Relaxed surfaces of AgO2C2H (P21/c)

Miller indices refer to the conventional cell with roughly a = 5.3 Å, b = 8.8 Å, c = 5.9 Å, beta = 111.8°. A slab's termination, or an adsorbate's site, needn't be the most stable one. Unless it was free, the lattice is the bulk crystal's, which may come from another functional.

A (101) slab (12 Ag, 24 C, 12 H and 24 O atoms), relaxed in r2SCAN+rVV10 with the first 28 atoms held:
72
Lattice="8.6404 0 0 0 9.387 0 0 0 23.9261" pbc="T T F"
Ag 1.156 1.332 10.334
H 5.648 3.79 10.42
H 1.328 5.975 10.373
Ag 5.477 8.433 10.459
O 5.31 1.252 10.833
O 5.44 6.259 10.841
C 4.716 4.048 10.917
C 4.453 5.501 11.115
C 4.188 1.636 11.244
C 3.924 3.089 11.442
O 3.2 0.878 11.518
O 3.331 5.885 11.527
H 2.993 3.347 11.939
Ag 3.164 8.091 11.9
H 7.313 1.162 11.987
Ag 7.484 5.805 12.026
O 7.521 3.631 12.408
O 7.651 8.011 12.399
C 8.244 1.42 12.484
C 8.508 2.873 12.682
C 0.133 8.395 12.811
C 0.396 0.461 13.009
O 0.989 3.257 13.094
O 1.12 7.637 13.085
H 1.328 0.719 13.506
Ag 1.156 5.463 13.467
Ag 5.477 3.177 13.593
H 5.648 7.921 13.553
O 3.29 6.121 7.061
C 4.22 6.857 7.544
H 5.843 9.036 7.515
O 5.449 2.112 7.746
Ag 5.216 4.222 7.797
O 5.367 6.398 7.757
C 3.91 8.278 7.849
C 4.817 9.259 7.783
Ag 1.397 6.273 7.886
C 4.453 1.316 7.993
H 2.878 8.538 8.076
O 3.329 1.655 8.356
H 7.342 6.404 8.752
Ag 7.356 1.697 9.129
O 7.702 3.868 9.203
C 8.281 6.674 9.228
O 7.513 8.879 9.275
C 8.521 8.136 9.472
C 0.172 4.232 9.679
C 0.436 5.709 9.804
O 1.023 8.515 9.828
O 1.122 3.512 10.061
O 5.443 0.997 13.865
O 5.343 5.381 14.098
C 4.756 8.187 14.122
C 4.492 0.277 14.247
C 4.201 5.761 14.454
O 3.382 0.641 14.723
O 3.193 5.017 14.651
C 3.961 7.222 14.698
Ag 3.035 2.812 14.797
H 3.022 7.492 15.174
O 7.649 2.854 15.57
C 0.133 3.193 15.933
H 7.198 5.359 15.85
Ag 5.717 7.623 16.04
Ag 0.896 0.288 16.129
C 0.496 4.637 16.143
C 8.23 5.618 16.077
O 1.129 2.397 16.181
O 1.047 7.498 16.169
H 1.523 4.86 16.411
C 8.54 7.039 16.382
O 7.61 7.775 16.865

A (101) slab with CO added as an adsorbate (12 Ag, 25 C, 12 H and 25 O atoms), relaxed in r2SCAN+rVV10 with the first 38 atoms held:
74
Lattice="8.6404 0 0 0 9.387 0 0 0 23.9261" pbc="T T F"
O 3.29 6.121 5.811
C 4.22 6.857 6.294
H 5.843 9.036 6.265
O 5.449 2.112 6.496
Ag 5.216 4.222 6.547
O 5.367 6.398 6.507
C 4.817 9.259 6.533
Ag 1.397 6.273 6.636
C 3.91 8.278 6.599
C 4.453 1.316 6.743
H 2.878 8.538 6.826
O 3.329 1.655 7.106
H 7.342 6.404 7.502
Ag 7.356 1.697 7.879
O 7.702 3.868 7.953
C 8.281 6.674 7.978
O 7.513 8.879 8.025
C 8.521 8.136 8.222
C 0.172 4.232 8.429
C 0.436 5.709 8.554
O 1.023 8.515 8.578
O 1.122 3.512 8.811
Ag 1.156 1.332 9.084
H 1.328 5.975 9.123
H 5.648 3.79 9.17
Ag 5.477 8.433 9.209
O 5.31 1.252 9.583
O 5.44 6.259 9.591
C 4.716 4.048 9.667
C 4.453 5.501 9.865
C 4.188 1.636 9.994
C 3.924 3.089 10.192
O 3.2 0.878 10.268
O 3.331 5.885 10.277
H 7.313 1.162 10.737
H 2.993 3.347 10.689
Ag 3.164 8.091 10.65
Ag 7.484 5.805 10.776
O 7.53 3.633 11.114
O 7.648 8.001 11.124
C 8.257 1.42 11.208
C 8.51 2.877 11.425
C 0.146 8.39 11.499
C 0.433 0.451 11.663
O 1.118 7.608 11.759
O 0.964 3.277 11.892
H 1.385 0.696 12.127
H 5.723 7.843 12.376
Ag 0.926 5.501 12.528
O 5.512 0.939 12.622
Ag 5.661 3.125 12.667
O 5.284 5.335 12.839
C 4.788 8.131 12.852
C 4.561 0.225 13.011
C 4.119 5.722 13.104
C 3.871 7.198 13.247
O 3.12 4.979 13.333
Ag 3.013 2.745 13.399
O 3.467 0.599 13.524
H 2.897 7.507 13.619
H 7.146 5.616 14.14
O 7.585 3.079 14.34
C 8.128 5.904 14.512
Ag 0.747 0.604 14.736
C 0.064 3.466 14.692
C 0.373 4.932 14.836
C 8.364 7.357 14.752
O 0.898 7.806 14.807
O 7.352 8.116 14.876
O 1.069 2.708 14.967
Ag 5.317 7.473 15.103
H 1.333 5.19 15.27
C 4.13 6.713 16.57
O 3.315 6.259 17.202

A (101) slab (12 Ag, 24 C, 12 H and 24 O atoms), relaxed in r2SCAN+rVV10 with the first 38 atoms held:
72
Lattice="8.6404 0 0 0 9.387 0 0 0 23.9261" pbc="T T F"
O 3.29 6.121 5.811
C 4.22 6.857 6.294
H 5.843 9.036 6.265
O 5.449 2.112 6.496
Ag 5.216 4.222 6.547
O 5.367 6.398 6.507
C 4.817 9.259 6.533
Ag 1.397 6.273 6.636
C 3.91 8.278 6.599
C 4.453 1.316 6.743
H 2.878 8.538 6.826
O 3.329 1.655 7.106
H 7.342 6.404 7.502
Ag 7.356 1.697 7.879
O 7.702 3.868 7.953
C 8.281 6.674 7.978
O 7.513 8.879 8.025
C 8.521 8.136 8.222
C 0.172 4.232 8.429
C 0.436 5.709 8.554
O 1.023 8.515 8.578
O 1.122 3.512 8.811
Ag 1.156 1.332 9.084
H 1.328 5.975 9.123
H 5.648 3.79 9.17
Ag 5.477 8.433 9.209
O 5.31 1.252 9.583
O 5.44 6.259 9.591
C 4.716 4.048 9.667
C 4.453 5.501 9.865
C 4.188 1.636 9.994
C 3.924 3.089 10.192
O 3.2 0.878 10.268
O 3.331 5.885 10.277
H 7.313 1.162 10.737
H 2.993 3.347 10.689
Ag 3.164 8.091 10.65
Ag 7.484 5.805 10.776
O 7.532 3.634 11.111
O 7.67 7.992 11.148
C 8.259 1.421 11.208
C 8.518 2.881 11.416
C 0.155 8.394 11.552
C 0.432 0.461 11.685
O 0.975 3.284 11.869
O 1.123 7.625 11.868
H 5.507 7.896 11.978
H 1.368 0.719 12.171
O 5.514 0.945 12.628
Ag 0.949 5.488 12.555
C 4.709 8.16 12.672
Ag 5.802 3.122 12.791
C 4.508 0.25 12.902
O 5.421 5.336 12.911
C 4.253 5.732 13.169
Ag 3.115 2.809 13.349
O 3.232 5.006 13.312
O 3.4 0.636 13.363
C 4.026 7.198 13.385
H 3.155 7.473 13.975
O 7.769 2.93 14.396
H 7.387 5.49 14.501
Ag 5.929 7.691 14.468
C 0.274 3.261 14.715
C 8.42 5.724 14.753
Ag 1.094 0.351 14.942
O 1.266 2.471 14.94
C 0.656 4.707 14.894
C 0.116 7.14 15.068
O 1.304 7.533 15.084
H 1.667 4.91 15.229
O 7.796 7.948 15.319
